Relaxed crystal structures

Tl4CdBr6 (Im-3m), relaxed in r2SCAN+rVV10:
{"group": "Im-3m", "cell": {"a": 9.286}, "sites": [["Tl", "8c", 0.25, 0.25, 0.25], ["Cd", "2a", 0, 0, 0], ["Br", "12e", 0.3015, 0, 0]]}

Tl4HgBr6 (Im-3m), relaxed in r2SCAN+rVV10:
{"group": "Im-3m", "cell": {"a": 9.276}, "sites": [["Tl", "8c", 0.25, 0.25, 0.25], ["Hg", "2a", 0, 0, 0], ["Br", "12e", 0.3065, 0, 0]]}

Pb4SBr6 (Imm2), relaxed in r2SCAN+rVV10:
{"group": "Imm2", "cell": {"a": 4.258, "b": 16.057, "c": 9.811}, "sites": [["Pb", "4d", 0, 0.2467, 0.11], ["Pb", "2a", 0, 0, 0.3688], ["Pb", "2b", 0, 0.5, 0.31], ["S", "2b", 0, 0.5, 0.0396], ["Br", "4d", 0, 0.1881, 0.41], ["Br", "4d", 0, 0.1384, 0.7915], ["Br", "4d", 0, 0.3852, 0.6214]]}

Pb4SeBr6 (Imm2), relaxed in r2SCAN+rVV10:
{"group": "Imm2", "cell": {"a": 4.332, "b": 15.765, "c": 9.86}, "sites": [["Pb", "4d", 0, 0.2548, 0.11], ["Pb", "2a", 0, 0, 0.364], ["Pb", "2b", 0, 0.5, 0.3324], ["Se", "2b", 0, 0.5, 0.0472], ["Br", "4d", 0, 0.1898, 0.4105], ["Br", "4d", 0, 0.1371, 0.8012], ["Br", "4d", 0, 0.3811, 0.6273]]}

Pb4TeBr6 (Imm2), relaxed in r2SCAN+rVV10:
{"group": "Imm2", "cell": {"a": 4.476, "b": 15.281, "c": 9.863}, "sites": [["Pb", "4d", 0, 0.2871, 0.11], ["Pb", "2a", 0, 0, 0.3373], ["Pb", "2b", 0, 0.5, 0.3914], ["Te", "2b", 0, 0.5, 0.0519], ["Br", "4d", 0, 0.1922, 0.4114], ["Br", "4d", 0, 0.1332, 0.8176], ["Br", "4d", 0, 0.3772, 0.6382]]}

Sn4TeBr6 (Cm), relaxed in r2SCAN+rVV10:
{"group": "Cm", "cell": {"a": 18.546, "b": 4.329, "c": 9.946, "beta": 120.19}, "sites": [["Sn", "2a", 0, 0, 0], ["Sn", "2a", 0.2254, 0, 0.5192], ["Sn", "2a", 0.4542, 0, 0.4069], ["Sn", "2a", 0.6905, 0, 0.9403], ["Te", "2a", 0.1838, 0, 0.1369], ["Br", "2a", 0.0715, 0, 0.5929], ["Br", "2a", 0.3092, 0, 0.8331], ["Br", "2a", 0.5018, 0, 0.8058], ["Br", "2a", 0.5555, 0, 0.27], ["Br", "2a", 0.8283, 0, 0.5295], ["Br", "2a", 0.8723, 0, 0.176]]}

CdIn4Br6 (R32), relaxed in r2SCAN+rVV10:
{"group": "R32", "cell": {"a": 12.985, "c": 7.974}, "sites": [["Cd", "3a", 0, 0, 0], ["In", "3b", 0, 0, 0.5], ["In", "9e", 0.4848, 0, 0.5], ["Br", "18f", 0.0825, 0.8809, 0.2029]]}

Pb4SeBr6 (Cm), relaxed in r2SCAN:
{"group": "Cm", "cell": {"a": 18.514, "b": 4.367, "c": 10.038, "beta": 120.16}, "sites": [["Pb", "2a", 0, 0, 0], ["Pb", "2a", 0.2437, 0, 0.4606], ["Pb", "2a", 0.5009, 0, 0.4767], ["Pb", "2a", 0.7327, 0, 0.9954], ["Se", "2a", 0.2069, 0, 0.1488], ["Br", "2a", 0.1277, 0, 0.6403], ["Br", "2a", 0.363, 0, 0.8828], ["Br", "2a", 0.5414, 0, 0.8303], ["Br", "2a", 0.5981, 0, 0.3011], ["Br", "2a", 0.8689, 0, 0.5428], ["Br", "2a", 0.9209, 0, 0.2286]]}
